Relaxed structures from a DFT study of these cases:
- an N dangling bond (backed by two Si) with added H near the interface of SiO2 on Si3N4
- an N dangling bond (backed by two Si) near the interface of SiO2 on Si3N4

They can include metastable forms and reference structures, such as a clean host or a free molecule. Learned potentials proposed many of the starting structures, and made any amorphous part.

A periodic cell (H10N81O75Si97, charge +1), relaxed in r2SCAN:
263
Lattice="11.3 0 0 0 11.3 0 0.0291 0.0511 25.4063" pbc="T T T"
O 6.322 10.153 0.138
Si 3.222 9.716 0.249
N 1.814 6.428 0.312
Si 6.867 8.624 0.253
O 8.977 5.875 0.386
N 10.752 7.748 0.401
Si 9.59 2.302 0.62
O 4.982 5.935 0.794
N 4.192 8.371 0.798
N 1.673 9.226 0.773
O 11.053 2.956 0.889
Si 1.137 2.055 1.021
O 10.587 10.269 0.978
N 3.752 11.145 1.038
Si 6.12 4.812 1.069
N 8.268 3.149 1.251
Si 3.478 3.852 1.303
Si 5.49 10.924 1.252
Si 10.004 6.562 1.425
N 6.221 1.069 1.579
O 2.538 2.571 1.637
N 5.076 3.534 1.72
N 9.199 0.925 1.754
N 6.619 7.979 1.84
Si 1.517 6.126 1.938
Si 7.714 1.657 2.017
N 11.212 5.467 2.003
N 0.701 1.007 2.271
N 2.711 4.97 2.333
Si 10.523 0.164 2.439
N 7.088 5.29 2.431
Si 5.019 8.429 2.368
Si 1.299 9.182 2.448
N 10.859 9.766 2.456
Si 5.484 2.176 2.71
Si 8.026 3.913 2.799
N 5.173 10.078 2.779
Si 3.722 11.034 2.832
Si 7.387 6.927 2.95
N 9.141 7.059 2.89
N 1.448 7.563 3.042
N 7.054 2.56 3.386
N 2.319 10.203 3.435
Si 10.976 4.621 3.475
H 3.634 6.885 3.469
N 4.264 1.281 3.605
N 9.502 3.79 3.732
N 4.391 7.512 3.692
N 0.883 3.453 3.819
Si 0.808 1.75 3.85
Si 2.404 4.272 3.858
H 9.779 1.82 4.044
N 10.434 1.036 4.19
Si 9.653 6.723 4.522
N 11.16 6.003 4.636
N 6.826 7.371 4.582
N 2.434 5.699 4.727
Si 1.34 6.937 4.712
N 1.966 1.129 4.939
N 3.435 3.532 5
Si 3.539 1.869 5.114
N 8.434 5.528 5.096
Si 1.903 10.685 5.056
H 7.43 2.415 5.183
Si 5.242 7.212 5.158
Si 9.022 3.999 5.45
N 0.311 10.339 5.567
Si 10.259 0.218 5.717
N 8.089 2.651 5.935
Si 7.781 6.814 5.919
N 9.261 7.749 5.853
Si 3.306 5.003 5.972
N 4.87 5.665 6.022
N 1.839 7.708 6.209
N 3.079 10.125 6.19
N 8.9 10.639 6.245
H 10.84 4.992 6.36
H 5.557 10.664 6.367
N 10.177 4.275 6.637
N 5.067 8.272 6.558
N 4.193 1.523 6.672
Si 3.355 8.508 6.795
Si 9.28 9.048 6.901
Si 4.293 11.114 6.937
N 10.784 0.863 7.163
Si 0.373 10.607 7.303
N 2.262 5.168 7.365
Si 5.795 5.257 7.435
N 7.009 6.535 7.401
Si 7.474 2.459 7.532
N 6.078 3.527 7.628
Si 1.809 6.792 7.742
Si 7.974 10.877 7.743
N 7.697 9.141 7.752
N 6.792 0.847 7.896
Si 6.328 8.115 7.864
N 10.763 9.288 7.92
N 1.621 0.176 8.099
Si 4.683 2.542 8.082
Si 10.258 3.779 8.236
N 0.591 3.138 8.251
N 3.161 7.675 8.32
Si 0.523 1.473 8.357
N 8.938 2.687 8.478
Si 1.956 4.054 8.627
N 4.211 10.825 8.662
N 4.9 5.526 8.848
N 3.273 3.086 8.866
N 0.562 6.952 8.936
Si 5.657 0.349 9.224
N 8.883 11.162 9.167
Si 0.227 8.61 9.297
Si 4.291 7 9.448
Si 2.587 10.953 9.408
N 5.614 8.129 9.468
Si 9.394 1.461 9.592
N 10.221 4.836 9.581
H 5.265 4.967 9.612
N 5.098 1.841 9.695
N 11.081 1.24 9.922
N 1.684 9.541 9.853
H 9.349 4.859 10.091
N 1.699 4.823 10.157
Si 0.236 5.735 10.206
N 6.47 10.627 10.277
Si 3.569 2.291 10.408
N 2.405 0.987 10.627
Si 8.054 11.161 10.666
N 10.888 8.689 10.885
Si 5.864 9.125 10.851
N 8.425 1.569 10.973
N 3.854 6.487 11.039
H 8.783 7.051 11.054
Si 0.641 0.854 11.346
Si 2.915 5.015 11.355
Si 1.168 9.208 11.46
N 3.672 3.473 11.703
N 11.156 6.253 11.838
Si 9.961 7.545 11.779
O 7.044 8.735 11.931
N 4.463 9.172 11.911
N 8.706 10.746 12.222
Si 3.757 7.636 12.327
N 0.949 10.68 12.259
N 2.025 8.009 12.395
Si 9.077 1.163 12.486
N 10.781 1.6 12.566
O 2.215 5.408 12.781
Si 1.139 6.613 12.944
O 5.607 4.752 12.953
Si 7.438 9.935 13.006
N 6.089 11.065 13.024
Si 4.531 3.543 13.257
N 9.619 8.161 13.341
Si 4.61 10.249 13.317
H 10.202 8.969 13.545
O 3.26 11.135 13.509
O 5.411 2.245 13.583
O 8.043 1.631 13.67
N 4.641 7.058 13.772
Si 1.698 10.754 13.789
Si 6.006 5.974 13.943
O 7.455 6.77 13.929
Si 6.506 1.146 13.955
Si 0.111 1.894 14.113
O 1.189 3.087 14.169
O 0.827 6.888 14.524
O 0.909 0.573 14.608
O 3.597 3.748 14.611
Si 8.422 7.956 14.555
O 1.508 9.432 14.668
N 7.573 9.456 14.657
N 4.844 9.558 14.904
O 10.25 2.174 15.181
Si 4.5 7.933 15.264
Si 2.237 3.297 15.407
O 6.195 5.18 15.358
O 6.385 0.54 15.471
Si 1.507 8.039 15.472
Si 6.286 10.2 15.64
O 3.028 7.653 15.856
O 9.125 7.81 16.005
O 2.418 1.879 16.232
O 1.51 4.372 16.436
O 5.615 7.419 16.353
Si 6.335 6 16.746
Si 10.237 1.996 16.783
O 10.504 5.837 16.867
O 0.776 8.282 16.888
O 8.756 1.528 17.16
O 0.086 0.978 17.268
Si 9.311 6.84 17.291
O 6.172 9.968 17.252
Si 1.693 0.908 17.371
Si 0.201 4.676 17.392
O 7.826 6.157 17.375
O 10.552 3.385 17.511
O 1.961 10.584 17.498
O 5.494 5.153 17.794
Si 1.235 9.253 18.123
O 4.714 2.793 18.363
Si 7.994 1.78 18.552
O 7.311 3.252 18.593
Si 5.843 10.775 18.625
O 6.844 0.707 18.733
O 2.276 1.594 18.724
Si 5.832 3.906 18.747
O 9.686 7.537 18.734
O 4.384 0.163 18.752
O 0.61 5.075 18.891
O 11.17 9.676 18.899
Si 3.845 1.651 19.116
O 2.165 8.363 19.14
O 9.076 1.478 19.715
Si 9.994 8.858 19.663
O 8.579 9.62 19.8
O 6.039 9.842 19.946
O 5.765 4.577 20.214
O 3.864 6.52 20.207
Si 2.544 7.448 20.439
Si 0.751 4.976 20.491
O 3.945 2.115 20.663
O 1.85 3.816 20.741
O 1.325 6.454 20.904
Si 7.372 9.867 20.87
Si 4.863 5.583 21.098
O 10.497 8.798 21.245
Si 8.954 1.018 21.261
O 10.661 4.571 21.288
O 7.655 0.05 21.518
Si 3.149 3.233 21.508
O 10.223 0.124 21.722
O 2.911 8.459 21.666
O 8.924 2.458 22.016
O 4.004 4.528 21.996
O 5.814 6.526 21.986
O 7.286 8.73 22.031
Si 10.841 10.041 22.271
Si 10.032 3.572 22.44
O 1.144 10.277 22.367
O 2.658 2.423 22.798
Si 6.824 7.41 22.872
Si 2.205 9.183 22.908
O 11.261 2.672 22.972
O 8.116 6.509 23.286
Si 1.392 2.909 23.639
O 9.338 4.333 23.706
O 1.457 4.589 23.723
O 1.283 8.093 23.708
O 10.302 9.764 23.805
O 3.69 6.543 23.979
O 3.248 9.784 24.011
Si 8.324 5.367 24.431
N 6.123 7.787 24.397
Si 2.564 5.475 24.531
H 9.494 1.826 24.67
O 1.468 1.85 24.879
O 6.893 4.788 24.993
Si 4.706 7.166 25.118
O 3.385 4.225 25.152
Si 1.09 7.921 25.295
Si 9.988 9.202 25.278
O 8.454 8.869 25.39

A periodic cell (H10N81O75Si97, charge +1), relaxed in r2SCAN:
263
Lattice="11.3 0 0 0 11.3 0 0.0291 0.0511 25.4063" pbc="T T T"
O 6.389 10.168 0.105
Si 6.855 8.604 0.187
Si 3.278 9.761 0.25
O 10.366 10.513 0.226
N 1.807 6.476 0.346
O 9.002 5.917 0.359
N 10.747 7.872 0.426
Si 9.676 2.302 0.707
O 4.947 5.949 0.803
N 4.229 8.401 0.784
N 1.737 9.294 0.818
Si 1.245 1.817 1.057
O 11.186 2.754 1.135
Si 6.083 4.843 1.109
N 3.826 11.16 1.077
Si 5.572 10.95 1.227
N 8.377 3.175 1.299
Si 3.437 3.789 1.348
Si 10.003 6.632 1.409
N 6.246 1.124 1.557
O 2.572 2.433 1.717
Si 10.404 11.119 1.702
N 9.164 0.882 1.76
N 5.053 3.555 1.764
N 6.654 7.966 1.786
Si 7.737 1.693 2.023
N 11.191 5.503 1.994
Si 1.5 6.139 1.956
N 0.606 0.664 2.285
N 2.649 4.924 2.328
Si 5.081 8.445 2.346
N 7.093 5.315 2.441
Si 1.516 9.27 2.524
Si 5.516 2.201 2.731
Si 8.047 3.954 2.818
N 5.33 10.089 2.751
N 0.178 10.42 2.772
Si 7.407 6.958 2.946
N 9.158 7.136 2.886
Si 3.893 11.039 2.901
N 1.437 7.622 3.054
N 7.082 2.595 3.381
H 3.649 6.926 3.44
Si 10.971 4.643 3.472
N 2.574 10.172 3.543
N 4.359 1.283 3.66
N 4.424 7.531 3.662
N 0.858 3.434 3.783
N 9.491 3.869 3.756
Si 2.366 4.259 3.872
Si 0.669 1.737 3.963
H 9.699 1.966 4.196
N 10.414 1.307 4.47
Si 9.664 6.767 4.526
N 11.169 6.032 4.628
N 6.833 7.426 4.569
N 2.427 5.709 4.71
Si 1.345 6.962 4.726
N 1.976 1.141 4.891
N 3.421 3.543 5
Si 3.545 1.882 5.123
N 8.438 5.593 5.093
Si 5.25 7.242 5.15
Si 1.931 10.709 5.098
H 7.404 2.492 5.22
Si 9.018 4.065 5.478
N 0.343 10.415 5.64
Si 10.268 0.301 5.79
N 9.276 7.804 5.848
Si 7.789 6.88 5.917
N 8.062 2.741 5.964
Si 3.313 5.023 5.959
N 4.878 5.686 6.002
N 1.857 7.723 6.213
N 3.079 10.155 6.261
N 8.912 10.683 6.28
H 10.817 5.073 6.411
H 5.559 10.693 6.4
N 5.071 8.292 6.555
N 4.182 1.548 6.69
N 10.156 4.351 6.675
Si 3.364 8.534 6.814
Si 9.299 9.093 6.915
Si 4.298 11.143 6.981
N 10.758 0.852 7.298
N 2.277 5.182 7.36
Si 5.799 5.284 7.426
N 7.011 6.567 7.39
Si 0.384 10.643 7.365
Si 7.473 2.498 7.561
N 6.067 3.555 7.646
Si 1.824 6.805 7.747
N 7.704 9.166 7.762
Si 7.984 10.905 7.768
N 6.801 0.879 7.921
Si 6.335 8.144 7.868
N 10.777 9.298 7.942
N 1.645 0.217 8.145
Si 4.68 2.567 8.102
N 0.589 3.164 8.254
Si 10.255 3.804 8.256
N 3.169 7.694 8.328
Si 0.537 1.499 8.415
N 8.938 2.712 8.504
Si 1.958 4.072 8.628
N 4.229 10.852 8.701
N 4.905 5.553 8.839
N 3.267 3.098 8.884
N 0.575 6.959 8.938
N 8.889 11.177 9.198
Si 5.671 0.383 9.251
Si 0.242 8.617 9.306
Si 2.603 10.973 9.443
Si 4.3 7.021 9.451
N 5.619 8.153 9.471
Si 9.408 1.477 9.61
N 10.221 4.857 9.603
H 5.272 4.986 9.597
N 5.104 1.874 9.716
N 1.7 9.552 9.869
N 11.095 1.283 9.975
N 1.71 4.84 10.159
H 9.375 4.831 10.153
Si 0.245 5.747 10.211
N 6.477 10.654 10.301
Si 3.569 2.305 10.427
N 2.419 0.998 10.671
Si 8.061 11.184 10.692
N 10.901 8.698 10.89
Si 5.868 9.148 10.855
N 8.438 1.59 10.998
N 3.863 6.499 11.037
H 8.794 7.061 11.034
Si 0.651 0.871 11.386
Si 2.925 5.026 11.356
Si 1.175 9.22 11.472
N 3.668 3.482 11.717
N 11.162 6.262 11.838
Si 9.968 7.553 11.768
O 7.047 8.751 11.934
N 4.465 9.188 11.913
N 8.711 10.763 12.245
Si 3.764 7.648 12.322
N 0.951 10.685 12.282
N 2.033 8.015 12.4
Si 9.083 1.179 12.512
N 10.786 1.607 12.605
O 2.224 5.415 12.781
O 5.609 4.747 12.921
Si 1.146 6.616 12.937
Si 7.44 9.945 13.014
N 6.091 11.073 13.041
Si 4.534 3.546 13.262
N 9.616 8.174 13.322
Si 4.61 10.257 13.324
H 10.188 8.988 13.527
O 3.262 11.142 13.532
O 5.413 2.25 13.602
O 8.046 1.641 13.698
N 4.658 7.06 13.751
Si 1.701 10.753 13.811
Si 6.014 5.968 13.907
O 7.462 6.757 13.886
Si 6.509 1.151 13.975
Si 0.12 1.898 14.145
O 1.213 3.079 14.188
O 0.829 6.876 14.515
Si 8.417 7.944 14.522
O 0.906 0.565 14.636
O 3.611 3.757 14.625
O 1.521 9.423 14.68
N 7.573 9.445 14.66
N 4.847 9.552 14.905
O 10.267 2.207 15.213
Si 4.519 7.921 15.247
O 6.195 5.161 15.313
Si 2.26 3.287 15.424
O 6.389 0.532 15.487
Si 1.53 8.013 15.455
Si 6.287 10.19 15.643
O 3.05 7.62 15.832
O 9.127 7.753 15.957
O 2.445 1.862 16.237
O 5.637 7.4 16.331
O 1.529 4.342 16.473
Si 6.331 5.964 16.707
Si 10.247 1.984 16.808
O 10.504 5.764 16.819
O 0.81 8.221 16.876
O 8.757 1.522 17.161
Si 9.306 6.767 17.221
O 0.094 0.95 17.255
O 7.826 6.085 17.327
O 6.166 9.95 17.253
Si 1.7 0.884 17.356
Si 0.21 4.646 17.414
O 1.982 10.56 17.464
O 10.582 3.344 17.582
O 5.468 5.123 17.744
Si 1.213 9.248 18.078
O 4.683 2.771 18.363
Si 7.975 1.776 18.542
O 7.279 3.24 18.573
O 9.677 7.491 18.639
Si 5.838 10.756 18.625
O 6.839 0.689 18.729
O 2.26 1.556 18.727
Si 5.8 3.892 18.72
O 11.081 9.718 18.686
O 4.379 0.141 18.767
O 0.584 5.098 18.911
Si 3.826 1.625 19.123
O 2.065 8.388 19.191
Si 9.988 8.837 19.497
O 9.053 1.5 19.711
O 8.573 9.563 19.766
O 6.038 9.818 19.941
O 5.722 4.582 20.176
O 3.816 6.529 20.176
Si 0.724 4.957 20.51
Si 2.493 7.447 20.459
O 3.915 2.094 20.671
O 1.808 3.776 20.746
Si 7.382 9.819 20.848
O 1.313 6.419 20.953
O 10.659 8.727 20.987
Si 4.816 5.586 21.057
Si 8.972 0.971 21.235
O 10.644 4.53 21.318
Si 3.122 3.222 21.505
O 7.681 11.296 21.502
O 10.256 0.05 21.59
O 2.903 8.432 21.698
O 3.966 4.532 21.964
O 5.768 6.517 21.952
O 7.289 8.678 22.001
O 8.955 2.376 22.056
Si 10.872 9.937 22.065
O 1.141 10.26 22.339
Si 10.028 3.527 22.473
O 2.665 2.439 22.829
Si 6.794 7.373 22.843
Si 2.22 9.207 22.924
O 11.265 2.643 23.026
O 8.058 6.44 23.273
O 10.157 9.378 23.407
Si 1.398 2.889 23.681
O 9.318 4.293 23.73
O 1.414 4.569 23.795
O 1.311 8.157 23.78
O 3.656 6.504 23.998
O 3.266 9.848 24.01
Si 8.31 5.344 24.449
N 6.071 7.779 24.351
Si 2.524 5.468 24.588
H 9.659 1.892 24.735
O 1.495 1.774 24.892
Si 9.929 9.148 24.967
O 6.893 4.769 25.059
Si 4.68 7.164 25.108
O 3.323 4.189 25.207
O 8.424 8.751 25.221
Si 1.108 8.001 25.365

A periodic cell (H10N81O75Si97, net moment 1 μB), relaxed in HSE06:
263
Lattice="11.3 0 0 0 11.3 0 0.0291 0.0511 25.4063" pbc="T T T"
O 6.304 10.139 0.146
Si 6.863 8.617 0.248
N 1.79 6.464 0.348
Si 3.22 9.724 0.305
O 9.023 5.901 0.359
O 10.496 10.561 0.376
N 10.726 7.876 0.469
Si 9.631 2.265 0.701
O 4.994 5.91 0.787
N 4.192 8.363 0.813
O 11.08 2.965 0.946
N 1.681 9.26 0.872
Si 1.149 2.042 1.067
Si 6.131 4.791 1.08
N 3.779 11.142 1.087
N 8.294 3.102 1.297
Si 3.484 3.833 1.329
Si 5.511 10.906 1.289
Si 10.005 6.618 1.429
N 6.271 1.031 1.628
O 2.556 2.548 1.683
N 5.092 3.505 1.719
N 9.269 0.887 1.834
N 6.619 7.956 1.831
Si 10.624 11.147 1.908
N 11.208 5.513 2.015
Si 1.529 6.129 1.971
Si 7.776 1.601 2.082
N 0.673 0.912 2.23
N 2.721 4.963 2.341
N 7.099 5.277 2.432
Si 5.03 8.413 2.378
Si 1.323 9.18 2.565
Si 5.519 2.155 2.724
Si 8.032 3.897 2.811
N 5.196 10.053 2.804
N 9.132 7.077 2.894
N 10.995 9.767 2.883
Si 3.752 11.023 2.882
Si 7.388 6.914 2.954
N 1.497 7.538 3.073
N 7.074 2.546 3.417
Si 10.975 4.63 3.469
H 3.611 6.897 3.475
N 2.376 10.185 3.514
N 4.303 1.266 3.632
N 9.49 3.845 3.744
N 4.399 7.486 3.691
Si 0.709 1.707 3.837
N 0.872 3.434 3.755
Si 2.38 4.241 3.851
H 9.732 1.87 4.092
N 10.461 1.262 4.431
Si 9.65 6.742 4.522
N 11.154 6.013 4.646
N 6.817 7.374 4.579
N 2.409 5.666 4.735
Si 1.341 6.92 4.722
N 1.959 1.143 4.905
N 3.43 3.524 4.995
Si 3.525 1.862 5.106
N 8.437 5.559 5.11
Si 1.893 10.72 5.102
H 7.42 2.459 5.202
Si 5.238 7.202 5.159
Si 9.026 4.028 5.459
N 0.32 10.411 5.658
Si 10.272 0.304 5.775
N 9.253 7.781 5.847
Si 7.781 6.846 5.919
N 8.064 2.711 5.961
Si 3.305 4.987 5.961
N 4.863 5.662 6.021
N 1.858 7.696 6.211
N 3.069 10.14 6.238
N 8.912 10.682 6.273
H 10.828 5.024 6.374
H 5.551 10.664 6.423
N 5.059 8.272 6.552
N 4.178 1.53 6.681
N 10.168 4.309 6.657
Si 3.353 8.519 6.796
Si 9.283 9.084 6.89
Si 4.279 11.128 6.969
N 10.73 0.848 7.306
N 2.28 5.166 7.372
Si 5.79 5.27 7.431
N 6.997 6.553 7.394
Si 0.348 10.634 7.37
Si 7.467 2.488 7.549
N 6.062 3.542 7.649
Si 1.83 6.79 7.739
N 7.686 9.162 7.737
Si 7.973 10.894 7.746
Si 6.322 8.133 7.847
N 6.791 0.87 7.915
N 10.753 9.282 7.943
N 1.625 0.202 8.133
Si 4.677 2.544 8.085
Si 10.253 3.793 8.244
N 0.585 3.152 8.269
N 3.165 7.688 8.324
Si 0.528 1.489 8.405
N 8.928 2.712 8.503
Si 1.956 4.061 8.628
N 4.21 10.843 8.695
N 4.904 5.539 8.849
N 3.265 3.084 8.876
N 0.583 6.949 8.936
Si 5.658 0.369 9.232
N 8.873 11.161 9.183
Si 0.236 8.602 9.293
Si 4.298 7.013 9.437
Si 2.588 10.967 9.425
N 5.616 8.144 9.459
Si 9.405 1.456 9.579
N 10.222 4.856 9.588
H 5.277 4.982 9.607
N 5.091 1.856 9.705
N 1.688 9.546 9.857
N 11.085 1.26 9.963
H 9.375 4.831 10.134
N 1.709 4.83 10.159
Si 0.247 5.74 10.199
N 6.464 10.647 10.292
Si 3.56 2.294 10.41
N 2.403 0.991 10.658
Si 8.049 11.178 10.672
Si 5.87 9.136 10.837
N 10.903 8.679 10.885
N 8.438 1.575 10.974
N 3.864 6.489 11.029
H 8.799 7.036 11.036
Si 2.927 5.02 11.345
Si 0.649 0.853 11.363
Si 1.173 9.207 11.456
N 3.666 3.472 11.706
N 11.17 6.252 11.835
Si 9.973 7.535 11.764
O 7.053 8.742 11.914
N 4.476 9.165 11.908
N 8.707 10.756 12.225
Si 3.766 7.633 12.311
N 0.95 10.672 12.266
N 2.04 8.014 12.392
Si 9.083 1.168 12.484
N 10.787 1.588 12.587
O 2.234 5.417 12.773
O 5.6 4.735 12.935
Si 1.155 6.616 12.928
Si 7.443 9.934 12.993
N 6.093 11.057 13.025
Si 4.524 3.53 13.249
N 9.611 8.162 13.315
Si 4.619 10.235 13.306
H 10.18 8.976 13.517
O 3.27 11.114 13.506
O 5.408 2.237 13.584
O 8.04 1.638 13.661
N 4.657 7.051 13.748
Si 1.71 10.742 13.785
Si 6.51 1.142 13.946
Si 6.009 5.96 13.911
O 7.455 6.751 13.888
Si 0.116 1.876 14.127
O 1.172 3.087 14.202
O 0.841 6.886 14.507
Si 8.412 7.939 14.515
O 0.94 0.569 14.609
O 3.592 3.726 14.607
N 7.573 9.44 14.642
O 1.518 9.427 14.671
N 4.855 9.544 14.89
O 10.248 2.133 15.191
Si 4.522 7.917 15.238
O 6.2 5.161 15.319
Si 2.239 3.289 15.418
O 6.397 0.529 15.459
Si 1.535 8.024 15.452
Si 6.29 10.191 15.621
O 3.053 7.631 15.824
O 9.113 7.759 15.957
O 2.417 1.877 16.249
O 5.634 7.396 16.325
O 1.532 4.37 16.453
Si 6.335 5.968 16.709
Si 10.243 1.979 16.791
O 10.507 5.801 16.836
O 0.827 8.245 16.878
O 8.757 1.539 17.169
Si 9.3 6.793 17.236
O 6.16 9.966 17.233
O 0.09 0.963 17.273
O 7.825 6.101 17.331
Si 1.695 0.896 17.376
Si 0.211 4.664 17.392
O 10.578 3.366 17.504
O 1.969 10.574 17.49
O 5.48 5.122 17.744
Si 1.223 9.249 18.101
O 4.693 2.79 18.387
Si 7.981 1.781 18.553
O 7.286 3.244 18.596
Si 5.842 10.766 18.612
O 6.845 0.694 18.71
O 2.274 1.568 18.733
Si 5.813 3.907 18.739
O 9.658 7.513 18.658
O 11.102 9.687 18.748
O 4.389 0.16 18.758
O 0.591 5.071 18.893
Si 3.837 1.638 19.136
O 2.103 8.393 19.189
Si 9.979 8.84 19.553
O 9.054 1.489 19.716
O 8.563 9.574 19.779
O 6.039 9.831 19.926
O 5.749 4.624 20.177
O 3.839 6.558 20.215
Si 0.739 4.958 20.493
Si 2.505 7.462 20.474
O 3.925 2.098 20.68
O 1.845 3.803 20.727
O 1.312 6.431 20.909
Si 7.369 9.837 20.857
Si 4.843 5.606 21.083
O 10.592 8.74 21.067
Si 8.966 0.982 21.249
O 10.656 4.535 21.281
Si 3.136 3.233 21.513
O 7.661 11.319 21.496
O 10.231 0.053 21.625
O 2.866 8.445 21.721
O 8.961 2.4 22.035
O 3.999 4.531 21.96
O 5.794 6.526 21.983
O 7.263 8.705 22.01
Si 10.831 9.95 22.151
O 1.111 10.252 22.372
Si 10.041 3.546 22.454
O 2.659 2.455 22.82
Si 6.809 7.398 22.878
O 11.283 2.68 22.995
Si 2.179 9.194 22.966
O 8.091 6.487 23.281
O 10.138 9.468 23.526
Si 1.403 2.938 23.68
O 9.327 4.329 23.682
O 1.45 4.615 23.746
O 1.265 8.137 23.797
O 3.67 6.54 24.012
O 3.213 9.816 24.06
Si 8.338 5.364 24.437
N 6.107 7.781 24.394
Si 2.535 5.498 24.583
H 9.543 1.829 24.735
O 1.491 1.891 24.915
O 6.928 4.766 25.02
Si 4.703 7.158 25.137
Si 9.952 9.257 25.113
O 3.345 4.231 25.187
Si 1.073 7.982 25.388
O 8.435 8.867 25.353
